Relaxed point defects in CdIn4As4Se (R3m)

Each is one defect in a periodic cell, named by the atoms that it adds and removes. Nearby atoms may have rearranged, and its site needn't be the most stable one. Unless it was free, the lattice is the bulk crystal's, which may come from another functional.

One interstitial In atom (As28Cd7In29Se7, charge +3), relaxed in r2SCAN+rVV10:
71
Lattice="-8.5987 -7.4467 0 2.1497 -11.17 0 0 -2.4822 17.6174" pbc="T T T"
In -6.442 -6.247 1.672
As -6.48 -11.249 2.535
As -2.13 -11.207 2.503
As -0.041 -7.421 2.542
As -2.098 -3.754 2.536
As -6.463 -18.617 2.614
As -4.309 -14.931 2.601
As -4.286 -7.481 2.633
In -0.12 -12.543 3.536
In -4.286 -12.272 3.521
In -1.998 -8.819 3.526
In 0.001 -5.001 3.537
In -6.58 -16.077 3.602
In -6.45 -8.872 3.597
In -4.163 -4.934 3.603
As -4.295 -12.461 6.121
As 0.024 -12.402 6.133
As -2.185 -8.698 6.126
As -0.006 -4.979 6.144
As -6.462 -16.147 6.19
As -6.453 -8.714 6.185
As -4.297 -4.97 6.19
In -4.296 -17.399 7.009
In -6.456 -13.667 7.014
In -2.116 -13.656 7.012
In -4.297 -9.986 7.006
In -0.026 -9.932 7.015
In -2.136 -6.228 7.013
In 0.001 -2.518 7.026
As -4.301 -17.388 9.634
As -6.448 -13.664 9.637
As -2.145 -13.655 9.635
As -4.302 -9.951 9.633
As -0.01 -9.935 9.637
As -2.149 -6.222 9.637
As -0.004 -2.49 9.649
In -6.45 -18.628 10.472
In -4.288 -14.91 10.466
In -6.446 -11.194 10.477
In -2.145 -11.187 10.485
In -4.293 -7.471 10.464
In 0.007 -7.462 10.481
In -2.145 -3.747 10.475
As -6.459 -18.61 13.126
As -4.3 -14.889 13.113
As -6.454 -11.199 13.13
As -2.143 -11.178 13.125
As -4.287 -7.454 13.118
As -0.001 -7.452 13.124
As -2.158 -3.737 13.119
In -6.443 -8.711 13.823
In -6.437 -16.133 13.927
In -2.157 -16.147 13.921
In -4.279 -12.42 13.932
In 0.009 -12.439 13.921
In -2.133 -8.711 13.928
In -0.012 -4.984 13.936
Se -6.48 -16.101 16.562
Se -2.126 -16.126 16.557
Se -4.311 -12.436 16.569
Se -0.036 -12.374 16.557
Se -6.447 -8.682 16.586
Se -2.114 -8.663 16.563
Se -0.011 -4.985 16.571
Cd -4.311 -17.215 17.516
Cd -2.151 -13.655 17.516
Cd 1.987 -13.722 17.525
Cd -4.126 -10.01 17.543
Cd -6.459 -13.635 17.561
Cd 0.013 -9.918 17.564
Cd -2.16 -6.202 17.559

Cd in place of one Se atom (As28Cd8In28Se6, charge -2), relaxed in r2SCAN+rVV10:
70
Lattice="-8.5987 -7.4467 0 2.1497 -11.17 0 0 -2.4822 17.6174" pbc="T T T"
Cd -3.951 -14.77 0.093
Cd -6.944 -11.706 0.1
Cd -0.186 -6.537 0.127
As -6.41 -18.64 2.533
As -4.267 -7.52 2.549
As -6.418 -11.21 2.633
As -2.107 -11.197 2.55
As -0.012 -7.501 2.59
As -2.062 -3.792 2.575
As -4.166 -14.955 2.683
In -6.399 -16.159 3.384
In -4.245 -12.458 3.44
In 0.052 -12.462 3.391
In -6.416 -8.728 3.444
In -2.126 -8.75 3.484
In -4.188 -5.057 3.474
In 0.078 -5.057 3.53
As -6.449 -16.153 6.058
As -4.275 -12.426 6.104
As 0.023 -12.424 6.055
As -6.442 -8.705 6.098
As -2.159 -8.713 6.136
As -4.263 -4.999 6.124
As 0.003 -5.013 6.155
In -4.289 -17.391 6.943
In -2.109 -13.676 6.947
In 0.014 -2.522 6.935
In -6.414 -13.692 6.974
In -4.297 -9.964 6.998
In 0.013 -9.958 6.964
In -2.145 -6.245 7.029
As -4.325 -17.391 9.58
As -6.443 -13.689 9.619
As -2.138 -13.653 9.593
As -0.014 -9.954 9.614
As -4.312 -9.948 9.646
As 0.007 -2.554 9.568
As -2.184 -6.211 9.653
In -6.45 -18.702 10.416
In -4.268 -14.923 10.479
In -6.444 -11.22 10.512
In -2.152 -11.198 10.531
In -4.336 -7.459 10.497
In -0.02 -7.465 10.483
In -2.148 -3.724 10.509
As -6.458 -18.637 13.014
As -4.361 -14.944 13.092
As -0.036 -7.458 13.102
As -4.347 -7.437 13.134
As -0.009 -14.854 13.156
As -6.452 -11.194 13.157
As -2.189 -11.196 13.188
In -2.173 -16.115 13.961
In -4.326 -12.507 14.033
In 0.04 -12.364 14.026
In -6.495 -8.699 13.991
In -2.181 -8.686 13.972
In -0.022 -4.994 13.98
In -6.514 -16.197 14.076
Se -1.921 -15.928 16.576
Se -4.528 -12.807 16.645
Se 0.069 -11.95 16.632
Se -6.379 -8.677 16.61
Se -2.533 -8.705 16.575
Se 0.02 -4.843 16.597
Cd -6.277 -16.708 16.674
Cd 2.096 -13.475 17.534
Cd -2.047 -13.4 17.559
Cd -4.521 -10.312 17.567
Cd -2.088 -6.21 17.573

Cd in place of one Se atom (As28Cd8In28Se6, charge -4), loosely relaxed in r2SCAN+rVV10:
70
Lattice="-8.5987 -7.4467 0 2.1497 -11.17 0 0 -2.4822 17.6174" pbc="T T T"
As -6.442 -18.55 2.539
As -4.284 -14.813 2.479
As -0.043 -7.368 2.457
As -6.448 -11.125 2.574
As -2.17 -11.144 2.586
As -4.316 -7.416 2.579
As -2.108 -3.691 2.559
In -6.459 -16.026 3.339
In 0.023 -12.378 3.401
In -6.46 -8.663 3.443
In -2.129 -8.641 3.415
In -4.302 -4.906 3.38
In -4.315 -12.396 3.492
In 0.039 -4.963 3.488
As -6.464 -16.112 6.021
As -4.298 -12.402 6.141
As 0.018 -12.386 6.062
As -6.45 -8.666 6.099
As -2.157 -8.688 6.083
As -4.315 -4.943 6.056
As -0.005 -4.949 6.134
In -4.314 -17.353 6.967
In -6.447 -13.669 7.004
In -2.114 -13.647 6.969
In -4.296 -9.92 6.996
In 0.015 -9.916 6.976
In -2.172 -6.208 6.962
In 0.009 -2.465 6.989
As -4.355 -17.368 9.606
As -6.436 -13.707 9.633
As -2.131 -13.65 9.603
As -4.303 -9.938 9.636
As 0.032 -9.938 9.614
As -2.163 -6.248 9.594
As 0.017 -2.485 9.622
In -2.128 -3.767 10.444
In -6.444 -11.229 10.488
In -2.115 -11.175 10.503
In -4.345 -7.437 10.488
In -4.249 -14.914 10.601
In -0.009 -7.473 10.587
In -6.441 -18.651 10.657
As -6.43 -11.222 13.125
As -2.14 -11.193 13.149
As -4.333 -7.447 13.123
As -2.109 -3.79 13.073
As -4.528 -15.053 13.234
As 0.207 -7.645 13.219
As -6.448 -18.345 13.302
In -2.208 -16.081 13.897
In -4.257 -12.55 13.938
In 0.109 -12.458 13.865
In -6.535 -8.717 13.929
In -2.11 -8.643 13.912
In 0.027 -5.13 13.916
In -6.454 -15.83 15.31
Se -2.095 -16.194 16.535
Se -0.032 -12.717 16.502
Se -2.313 -8.638 16.543
Cd -6.644 -18.318 16.576
Se -4.336 -12.446 16.59
Se -6.417 -8.743 16.569
Se 0.142 -5.083 16.567
Cd -4.608 -16.58 17.526
Cd -8.529 -10.125 17.548
Cd 0.21 -8.923 17.523
Cd -6.35 -14.126 17.588
Cd -2.251 -13.756 17.595
Cd -4.313 -10.017 17.594
Cd -2.089 -6.169 17.559

Cd in place of one Se atom (As28Cd8In28Se6, charge -1, atomic moments summing to 0.5 μB), relaxed in r2SCAN+rVV10:
70
Lattice="-8.5987 -7.4467 0 2.1497 -11.17 0 0 -2.4822 17.6174" pbc="T T T"
Cd -7.133 -11.504 0.194
Cd -0.176 -6.679 0.18
As -2.138 -11.178 2.545
As -6.447 -18.624 2.552
As -4.249 -14.937 2.577
As -4.297 -7.489 2.57
As -2.105 -3.761 2.582
As -6.47 -11.17 2.682
As -0.045 -7.478 2.661
In -6.433 -16.154 3.412
In -4.277 -12.447 3.393
In 0.015 -12.436 3.411
In -6.446 -8.687 3.467
In -2.169 -8.742 3.504
In -4.246 -5.012 3.45
In 0.022 -5.024 3.565
As -6.44 -16.153 6.075
As -4.289 -12.438 6.064
As 0.021 -12.411 6.064
As -6.443 -8.698 6.113
As -2.165 -8.713 6.148
As -4.275 -4.988 6.105
As -0.013 -4.996 6.183
In -2.115 -13.664 6.927
In -4.281 -17.392 6.958
In -6.423 -13.688 6.963
In -4.3 -9.982 6.983
In 0.016 -9.948 6.97
In -2.154 -6.245 7.033
In 0.01 -2.504 6.955
As -4.288 -17.4 9.595
As -6.436 -13.696 9.608
As -2.105 -13.652 9.568
As -4.289 -9.963 9.632
As 0.006 -9.953 9.622
As 0.031 -2.541 9.587
As -2.142 -6.226 9.672
In -6.429 -18.685 10.418
In -4.241 -14.913 10.415
In -6.418 -11.232 10.493
In -2.132 -11.207 10.519
In -4.295 -7.48 10.495
In 0.021 -7.486 10.534
In -2.123 -3.73 10.497
As -6.409 -18.682 13.03
As -4.226 -14.913 13.026
As -6.407 -11.237 13.137
As -4.275 -7.475 13.136
As -2.089 -3.704 13.144
As -2.143 -11.211 13.179
As 0.097 -7.533 13.179
In -2.092 -16.146 13.924
In -6.432 -8.752 13.941
In -6.255 -16.256 14.015
In -4.273 -12.504 14.041
In 0.064 -12.39 14.037
In -2.102 -8.713 13.986
In 0.034 -5.039 13.961
Se -2.054 -15.96 16.551
Se -4.583 -12.767 16.641
Se -0.008 -11.976 16.64
Se -6.438 -8.784 16.569
Se -2.484 -8.704 16.594
Se -0.132 -4.81 16.577
Cd -6.279 -16.356 16.691
Cd -3.987 -17.488 17.588
Cd 2.005 -13.463 17.573
Cd -2.126 -13.43 17.552
Cd -4.474 -10.286 17.601
Cd -2.21 -6.195 17.588

Cd in place of one Se atom (As28Cd8In28Se6, charge -3, atomic moments summing to 0.6 μB), relaxed in r2SCAN+rVV10:
70
Lattice="-8.5987 -7.4467 0 2.1497 -11.17 0 0 -2.4822 17.6174" pbc="T T T"
Cd -4.327 -7.545 0.001
As -4.299 -14.803 2.433
As -0.029 -7.36 2.406
As -6.455 -11.143 2.546
As -6.449 -18.562 2.561
As -2.165 -11.145 2.597
As -4.316 -7.411 2.594
As -2.117 -3.691 2.58
In -6.46 -16.031 3.325
In 0.015 -12.384 3.436
In -6.458 -8.678 3.437
In -2.117 -8.638 3.393
In -4.316 -4.9 3.377
In -4.318 -12.397 3.482
In 0.033 -4.971 3.483
As -6.46 -16.111 6.011
As -4.303 -12.404 6.132
As 0.004 -12.394 6.098
As -6.448 -8.671 6.096
As -2.145 -8.684 6.065
As -4.308 -4.944 6.058
As -0.002 -4.948 6.132
In -4.31 -17.35 6.956
In -6.449 -13.672 6.998
In -2.136 -13.658 6.995
In -4.288 -9.92 6.98
In 0.019 -9.914 6.973
In -2.159 -6.217 6.968
In 0.012 -2.463 6.994
As -4.341 -17.374 9.602
As -6.44 -13.696 9.635
As -2.156 -13.67 9.636
As -4.299 -9.937 9.623
As 0.025 -9.943 9.617
As -2.141 -6.255 9.61
As 0.014 -2.478 9.632
In -2.128 -3.77 10.447
In -6.441 -11.216 10.495
In -2.126 -11.182 10.508
In -4.328 -7.444 10.487
In -6.441 -18.638 10.64
In -4.291 -14.932 10.618
In 0.022 -7.491 10.602
As -6.429 -11.212 13.13
As -4.323 -7.438 13.12
As -2.117 -3.776 13.074
As -2.13 -11.182 13.153
As -6.435 -18.347 13.29
As -4.517 -15.032 13.271
As 0.207 -7.617 13.26
In -2.199 -16.081 13.905
In -4.252 -12.521 13.949
In 0.113 -12.448 13.868
In -6.521 -8.711 13.93
In -2.109 -8.64 13.922
In 0.018 -5.097 13.927
In -6.452 -15.843 15.315
Cd -6.627 -18.354 16.527
Se -2.065 -16.164 16.537
Se -0.024 -12.714 16.507
Se -2.354 -8.624 16.547
Se -4.331 -12.443 16.597
Se -6.422 -8.753 16.575
Se 0.119 -5.079 16.574
Cd 0.156 -8.979 17.443
Cd -4.558 -16.612 17.457
Cd -6.37 -14.1 17.551
Cd -2.237 -13.733 17.612
Cd -8.535 -10.134 17.576
Cd -2.094 -6.171 17.587

Cd in place of one As atom (As27Cd8In28Se7, charge +1), relaxed in r2SCAN+rVV10:
70
Lattice="-8.5987 -7.4467 0 2.1497 -11.17 0 0 -2.4822 17.6174" pbc="T T T"
Cd -6.371 -11.26 -0.001
Cd -2.097 -11.223 0.044
Cd 0.054 -7.498 0.019
Cd -4.302 -14.888 0.062
Cd -2.163 -3.733 0.087
Cd -6.433 -18.598 2.595
As -4.452 -15.095 2.648
As -6.468 -11.262 2.582
As -2.392 -11.193 2.627
As -0.144 -7.354 2.603
As -4.146 -7.305 2.563
As -2.146 -3.467 2.67
In -6.22 -8.734 3.18
In -4.434 -12.597 3.538
In -2.193 -8.722 3.523
In -0.086 -4.861 3.507
In -4.274 -4.847 3.506
In -0.219 -12.141 3.647
In -6.735 -15.981 3.694
As -6.496 -8.646 5.91
As -4.319 -4.929 6.145
As -0.019 -4.935 6.14
As -4.331 -12.409 6.161
As -0.056 -12.384 6.242
As -2.179 -8.663 6.159
As -6.505 -16.113 6.274
In -4.362 -9.897 6.935
In -4.298 -17.405 6.954
In -2.16 -6.177 7
In 0.02 -2.444 6.952
In -2.193 -13.654 7.074
In -6.475 -13.608 7.061
In -0.063 -9.923 7.107
As -4.316 -17.392 9.614
As -4.311 -9.92 9.606
As -2.153 -6.183 9.643
As 0.008 -2.473 9.612
As -2.171 -13.652 9.704
As -6.459 -13.639 9.689
As -0.026 -9.927 9.727
In -6.45 -18.637 10.515
In -4.311 -14.93 10.509
In -6.44 -11.155 10.513
In -2.175 -11.177 10.549
In -4.293 -7.447 10.474
In -0.01 -7.439 10.516
In -2.132 -3.711 10.512
As -4.262 -7.44 13.121
As -6.443 -18.643 13.169
As -4.29 -14.912 13.16
As -6.434 -11.172 13.163
As -2.135 -11.184 13.213
As 0.016 -7.46 13.155
As -2.138 -3.722 13.176
In -6.396 -8.687 13.948
In -6.428 -16.167 13.976
In -2.133 -16.154 14.004
In -4.289 -12.439 14.007
In -2.125 -8.694 14.002
In 0.02 -4.991 13.972
In 0.03 -12.439 14.077
Se -6.425 -16.197 16.595
Se -2.146 -16.17 16.636
Se -4.245 -12.446 16.631
Se -2.055 -8.666 16.62
Se -6.269 -8.648 16.571
Se 0.042 -5.102 16.601
Se 0.146 -12.516 16.745
Cd -8.287 -10.079 17.372
Cd -4.161 -9.963 17.599

Cd in place of one As atom (As27Cd8In28Se7, charge -1), relaxed in r2SCAN+rVV10:
70
Lattice="-8.5987 -7.4467 0 2.1497 -11.17 0 0 -2.4822 17.6174" pbc="T T T"
Cd -2.168 -11.198 0
Cd -0.033 -7.516 0.041
Cd -4.233 -14.934 0.056
Cd -6.445 -11.007 0.069
As -6.456 -18.605 2.564
As -4.276 -14.901 2.646
As -2.167 -11.167 2.592
As -6.447 -11.142 2.648
As -0.016 -7.479 2.623
As -4.289 -7.439 2.586
As -2.145 -3.714 2.566
In -0.003 -12.412 3.439
In 0.001 -4.993 3.409
In -6.436 -16.146 3.472
In -4.292 -12.422 3.477
In -6.443 -8.661 3.46
In -2.163 -8.702 3.485
In -4.259 -4.974 3.477
As 0.001 -5.017 6.046
As -6.451 -16.14 6.118
As -4.298 -12.418 6.125
As -0.02 -12.411 6.09
As -6.458 -8.67 6.095
As -2.182 -8.684 6.121
As -4.27 -4.967 6.122
In -0.003 -2.537 6.844
In -4.276 -17.371 6.979
In -6.443 -13.663 6.985
In -2.144 -13.671 7.01
In -4.322 -9.941 6.977
In -0.018 -9.931 6.959
In -2.123 -6.217 7.015
As -0.014 -2.64 9.452
As -4.343 -17.439 9.605
As -6.447 -13.666 9.634
As -0.003 -9.969 9.59
As -4.33 -9.941 9.613
As -2.186 -13.698 9.664
As -2.116 -6.244 9.662
In -6.485 -18.84 10.368
In -4.341 -14.982 10.521
In -6.463 -11.186 10.52
In -2.165 -11.187 10.467
In -4.299 -7.461 10.469
In 0.049 -7.517 10.536
In -2.142 -3.751 10.505
Cd -6.415 -18.673 13.016
As -2.408 -11.115 13.104
As -4.095 -7.325 13.103
As -4.442 -15.008 13.189
As 0.032 -14.715 13.15
As -6.501 -11.018 13.169
As 0.175 -7.448 13.203
In -2.12 -16.01 13.917
In -4.482 -12.486 13.938
In -0.187 -12.142 13.917
In -2.032 -8.645 13.933
In -0.019 -4.914 13.944
In -6.257 -8.445 13.974
In -6.465 -16.343 14.384
Se -2.147 -16.136 16.563
Se -4.29 -12.4 16.57
Se -0.045 -12.421 16.565
Se -6.384 -8.692 16.62
Se -2.105 -8.682 16.571
Se -0.007 -4.925 16.585
Se -6.44 -16.06 16.943
Cd -6.448 -21.046 17.575
Cd -4.239 -9.928 17.609
Cd -2.144 -6.201 17.585

Cd in place of one As atom (As27Cd8In28Se7, charge -3), relaxed in r2SCAN+rVV10:
70
Lattice="-8.5987 -7.4467 0 2.1497 -11.17 0 0 -2.4822 17.6174" pbc="T T T"
Cd -4.343 -14.908 -0.001
Cd -2.233 -11.229 0.049
Cd -6.481 -11.052 0.046
Cd 2.127 -11.134 0.032
Cd -4.227 -7.445 0.036
As -6.46 -18.618 2.637
As -4.308 -14.888 2.612
As -2.189 -11.186 2.649
As -6.465 -11.135 2.645
As -0.01 -7.454 2.586
As -4.298 -7.436 2.633
As -2.142 -3.707 2.564
In -6.452 -16.136 3.479
In -4.328 -12.427 3.511
In -0.011 -12.421 3.485
In -6.445 -8.672 3.525
In -2.149 -8.693 3.479
In -0.005 -4.985 3.456
In -4.278 -4.949 3.454
As -6.446 -16.14 6.121
As -0.002 -12.402 6.126
As -2.18 -8.679 6.113
As -0.006 -4.995 6.099
As -4.264 -4.927 6.093
As -4.318 -12.412 6.153
As -6.459 -8.671 6.16
In -4.246 -17.342 6.991
In -6.454 -13.68 7.025
In -2.142 -13.638 7.025
In -4.305 -9.934 7.033
In -0.02 -9.913 6.99
In -2.15 -6.213 7.027
In -0.004 -2.527 6.991
As -4.291 -17.371 9.594
As 0.008 -9.931 9.592
As -0.008 -2.501 9.596
As -6.439 -13.67 9.654
As -2.147 -13.639 9.656
As -4.301 -9.946 9.665
As -2.152 -6.222 9.666
In -6.467 -11.186 10.532
In -4.319 -7.459 10.549
In 0.016 -7.481 10.547
In -2.135 -3.733 10.534
In -6.431 -18.64 10.568
In -4.275 -14.924 10.555
In -2.114 -11.159 10.559
Cd -6.448 -18.507 13.189
As -0.166 -14.925 13.167
As -4.233 -14.808 13.189
As -6.433 -11.245 13.165
As -2.063 -11.149 13.195
As -4.32 -7.63 13.185
As 0.07 -7.336 13.182
In -2.223 -16.321 13.923
In -4.214 -12.346 13.945
In -2.04 -8.655 13.907
In -0.088 -4.881 13.898
In -6.583 -8.774 14.039
In -6.378 -16.077 14.051
In 0.128 -12.464 14.055
Se -2.19 -16.168 16.59
Se -4.303 -12.385 16.608
Se -2.117 -8.668 16.582
Se -0.027 -4.903 16.574
Se -6.451 -16.007 16.746
Se -0.1 -12.459 16.746
Se -6.4 -8.734 16.734
Cd 0.024 -9.933 17.589
Cd -2.149 -6.185 17.574

Cd in place of one As atom (As27Cd8In28Se7, charge -2, atomic moments summing to 0.6 μB), relaxed in r2SCAN+rVV10:
70
Lattice="-8.5987 -7.4467 0 2.1497 -11.17 0 0 -2.4822 17.6174" pbc="T T T"
Cd -4.284 -14.927 0.047
Cd 2.146 -11.149 0.014
Cd -4.216 -7.473 0.022
Cd -0.001 -7.48 0.039
Cd -2.226 -11.241 0.052
Cd -6.463 -11.055 0.066
As -6.456 -18.615 2.621
As -4.292 -14.889 2.647
As -2.183 -11.178 2.645
As -0.013 -7.466 2.632
As -4.295 -7.439 2.616
As -2.137 -3.711 2.569
As -6.455 -11.147 2.656
In -6.44 -16.142 3.492
In -4.312 -12.424 3.524
In -0.007 -12.42 3.475
In -6.441 -8.674 3.504
In -2.163 -8.695 3.494
In -4.263 -4.96 3.465
In -0.002 -4.988 3.455
As -6.447 -16.139 6.134
As -0.007 -12.408 6.119
As -6.454 -8.674 6.137
As -2.187 -8.675 6.127
As 0 -5.006 6.092
As -4.257 -4.939 6.106
As -4.309 -12.415 6.166
In 0 -2.533 6.934
In -4.248 -17.353 6.972
In -6.448 -13.673 7.028
In -2.139 -13.653 7.032
In -4.311 -9.936 7.028
In -0.027 -9.919 6.968
In -2.137 -6.211 7.037
As -0.003 -2.531 9.535
As -4.296 -17.388 9.578
As -0.013 -9.934 9.578
As -6.446 -13.653 9.666
As -2.164 -13.662 9.673
As -4.309 -9.935 9.66
As -2.131 -6.209 9.679
In -6.45 -18.68 10.443
In -4.308 -14.949 10.538
In -6.469 -11.165 10.541
In -2.133 -11.172 10.526
In 0.027 -7.493 10.542
In -4.303 -7.447 10.516
In -2.124 -3.714 10.53
Cd -6.459 -18.647 13.062
As -4.346 -14.955 13.189
As -0.036 -14.783 13.175
As -2.274 -11.157 13.166
As -6.467 -11.091 13.185
As -4.206 -7.459 13.156
As 0.105 -7.397 13.193
In -2.126 -16.146 13.923
In -4.391 -12.46 13.935
In -2.05 -8.666 13.927
In -0.036 -4.895 13.926
In -0.068 -12.256 14.072
In -6.416 -8.554 14.06
In -6.455 -16.245 14.212
Se -2.164 -16.164 16.584
Se -4.302 -12.416 16.59
Se -2.106 -8.688 16.584
Se -0.011 -4.929 16.586
Se -0.084 -12.457 16.726
Se -6.382 -8.727 16.723
Se -6.443 -16.058 16.834
Cd -2.141 -6.203 17.585

Cd in place of one In atom (As28Cd8In27Se7, charge -1), relaxed in r2SCAN+rVV10:
70
Lattice="-8.5987 -7.4467 0 2.1497 -11.17 0 0 -2.4822 17.6174" pbc="T T T"
Cd -4.324 -14.882 0.004
Cd -6.45 -11.187 0.004
Cd 0.013 -7.435 0.007
As -6.452 -18.608 2.589
As -4.297 -14.892 2.603
As -6.454 -11.155 2.605
As -2.156 -11.169 2.592
As -4.303 -7.441 2.592
As -0.014 -7.45 2.606
As -2.15 -3.72 2.592
In -6.444 -16.136 3.461
In -4.299 -12.417 3.46
In 0.007 -12.415 3.455
In -6.446 -8.685 3.465
In -2.153 -8.7 3.466
In -4.291 -4.97 3.462
In 0.007 -4.973 3.459
As -6.453 -16.129 6.113
As -4.304 -12.404 6.113
As 0 -12.403 6.107
As -6.453 -8.678 6.117
As -2.156 -8.686 6.117
As -4.306 -4.958 6.113
As -0.004 -4.964 6.111
In -4.297 -17.376 6.993
In -6.443 -13.656 6.988
In -2.143 -13.652 6.977
In -4.299 -9.932 6.989
In 0.004 -9.932 6.988
In -2.15 -6.209 6.98
In 0.004 -2.49 6.977
As -4.314 -17.366 9.635
As -6.451 -13.661 9.631
As -2.148 -13.643 9.619
As -4.307 -9.926 9.635
As 0.004 -9.921 9.631
As -2.162 -6.204 9.621
As 0 -2.486 9.619
In -6.448 -18.638 10.524
In -4.281 -14.889 10.526
In -6.448 -11.187 10.503
In -2.14 -11.17 10.5
In -4.308 -7.446 10.503
In -0.009 -7.445 10.521
In -2.145 -3.729 10.494
As -6.455 -18.602 13.145
As -4.318 -14.894 13.148
As -2.138 -11.142 13.147
As -4.329 -7.442 13.149
As 0.009 -7.449 13.144
As -2.155 -3.724 13.14
As -6.437 -11.189 13.15
Cd -6.451 -16.142 14.016
In -2.169 -16.12 13.958
In -4.259 -12.439 13.958
In 0.028 -12.414 13.953
In -6.483 -8.707 13.955
In -2.14 -8.652 13.957
In -0.003 -4.992 13.954
Se -2.155 -16.138 16.595
Se -4.305 -12.407 16.594
Se -0.01 -12.404 16.592
Se -6.451 -8.681 16.593
Se -2.152 -8.685 16.594
Se 0.001 -4.957 16.591
Se -6.457 -16.13 16.656
Cd -2.153 -13.655 17.607
Cd 2.145 -13.645 17.604
Cd -4.301 -9.927 17.607
Cd -2.147 -6.204 17.607

In in place of one Se atom (As28Cd7In29Se6, charge +1), loosely relaxed in r2SCAN+rVV10:
70
Lattice="-8.5987 -7.4467 0 2.1497 -11.17 0 0 -2.4822 17.6174" pbc="T T T"
Cd -0.53 -7.716 0.143
Cd -6.466 -10.536 0.154
In -6.749 -13.464 0.794
As -4.404 -14.827 2.241
As -6.509 -18.594 2.547
As -2.194 -11.123 2.546
As -4.378 -7.418 2.529
As -2.227 -3.643 2.555
As -6.507 -11.102 2.695
As -0.102 -7.432 2.7
In -6.43 -16.128 3.409
In -4.287 -12.438 3.42
In -4.366 -4.929 3.357
In -0.051 -12.353 3.48
In -2.299 -8.697 3.527
In -6.509 -8.571 3.531
In -0.144 -4.896 3.53
As -4.324 -4.941 6.031
As -6.439 -16.125 6.05
As -4.319 -12.431 6.065
As -0.016 -12.392 6.109
As -6.457 -8.673 6.14
As -2.17 -8.681 6.143
As -0.023 -4.952 6.144
In -4.286 -17.358 6.972
In -6.456 -13.674 6.968
In -2.156 -13.657 6.971
In -4.303 -9.966 6.969
In 0.021 -9.916 6.963
In -2.176 -6.202 6.997
In -0.011 -2.467 6.99
As -4.255 -17.392 9.599
As -6.423 -13.689 9.605
As -2.124 -13.69 9.608
As -4.268 -9.961 9.604
As 0.035 -9.942 9.605
As 0.035 -2.483 9.621
As -2.07 -6.26 9.659
In -6.41 -11.212 10.443
In -2.097 -3.764 10.446
In -6.402 -18.62 10.481
In -4.27 -14.934 10.486
In -2.103 -11.212 10.453
In -4.251 -7.479 10.471
In 0.106 -7.521 10.61
As -6.356 -18.55 13.119
As -4.308 -14.987 13.127
As -6.377 -11.242 13.082
As -2.074 -11.209 13.103
As -4.23 -7.476 13.117
As -2.022 -3.769 13.089
As 0.296 -7.648 13.308
In -2.064 -16.119 13.844
In 0.136 -12.438 13.845
In -4.212 -12.504 13.855
In -6.413 -8.767 13.852
In -2.027 -8.704 13.879
In 0.104 -5.116 13.874
In -6.084 -16.345 14.658
Se -2.102 -16.115 16.496
Se -4.265 -12.418 16.525
Se -0.002 -12.417 16.513
Se -6.482 -8.72 16.503
Se -2.221 -8.655 16.54
Se -0.05 -4.925 16.527
Cd -4.448 -17.273 17.022
Cd -4.354 -9.922 17.547
Cd -2.136 -13.69 17.57
Cd 2.13 -13.615 17.575
Cd -2.157 -6.195 17.593

In in place of one Se atom (As28Cd7In29Se6, charge -1), relaxed in r2SCAN+rVV10:
70
Lattice="-8.5987 -7.4467 0 2.1497 -11.17 0 0 -2.4822 17.6174" pbc="T T T"
Cd -3.962 -14.936 0.099
Cd -0.081 -6.723 0.061
Cd -7.04 -11.401 0.223
As -2.089 -11.196 2.539
As -6.401 -18.64 2.556
As -4.25 -7.51 2.559
As 0.029 -7.482 2.583
As -2.062 -3.783 2.589
As -4.163 -14.979 2.682
As -6.417 -11.195 2.72
In -6.386 -16.166 3.424
In -4.213 -12.474 3.415
In 0.061 -12.457 3.411
In -6.398 -8.699 3.476
In -2.099 -8.745 3.46
In -4.175 -5.053 3.498
In 0.06 -5.053 3.55
As -6.441 -16.163 6.084
As -4.268 -12.441 6.081
As 0.03 -12.435 6.066
As -6.43 -8.708 6.121
As -2.143 -8.723 6.113
As -4.257 -5.009 6.136
As 0.003 -5.02 6.171
In -2.106 -13.682 6.945
In 0.022 -2.528 6.946
In -4.28 -17.401 6.961
In -6.406 -13.694 6.966
In -4.279 -9.981 6.98
In 0.017 -9.969 6.964
In -2.137 -6.266 7.027
As -4.314 -17.399 9.596
As -6.444 -13.689 9.609
As -2.134 -13.657 9.587
As -4.305 -9.961 9.631
As -0.017 -9.962 9.613
As 0.006 -2.543 9.582
As -2.179 -6.221 9.652
In -6.451 -18.688 10.421
In -4.265 -14.921 10.45
In -6.443 -11.223 10.498
In -2.154 -11.207 10.526
In -4.325 -7.48 10.49
In -0.014 -7.474 10.459
In -2.147 -3.731 10.498
As -6.48 -18.67 13.036
As -4.359 -14.953 13.061
As -0.026 -14.882 13.145
As -6.469 -11.21 13.146
As -4.352 -7.463 13.131
As -0.054 -7.481 13.083
As -2.204 -11.22 13.183
In -2.189 -16.143 13.95
In -6.524 -16.219 13.984
In -4.345 -12.524 14.015
In 0.007 -12.405 14.027
In -6.496 -8.719 13.973
In -2.19 -8.715 13.96
In -0.034 -5.017 13.953
In -6.088 -16.24 16.649
Se -1.982 -15.981 16.565
Se -4.56 -12.78 16.639
Se 0.02 -11.989 16.633
Se -6.409 -8.724 16.601
Se -2.44 -8.72 16.58
Se -0.114 -4.815 16.579
Cd -2.095 -13.466 17.548
Cd 2.049 -13.464 17.577
Cd -4.462 -10.265 17.585
Cd -2.166 -6.233 17.601
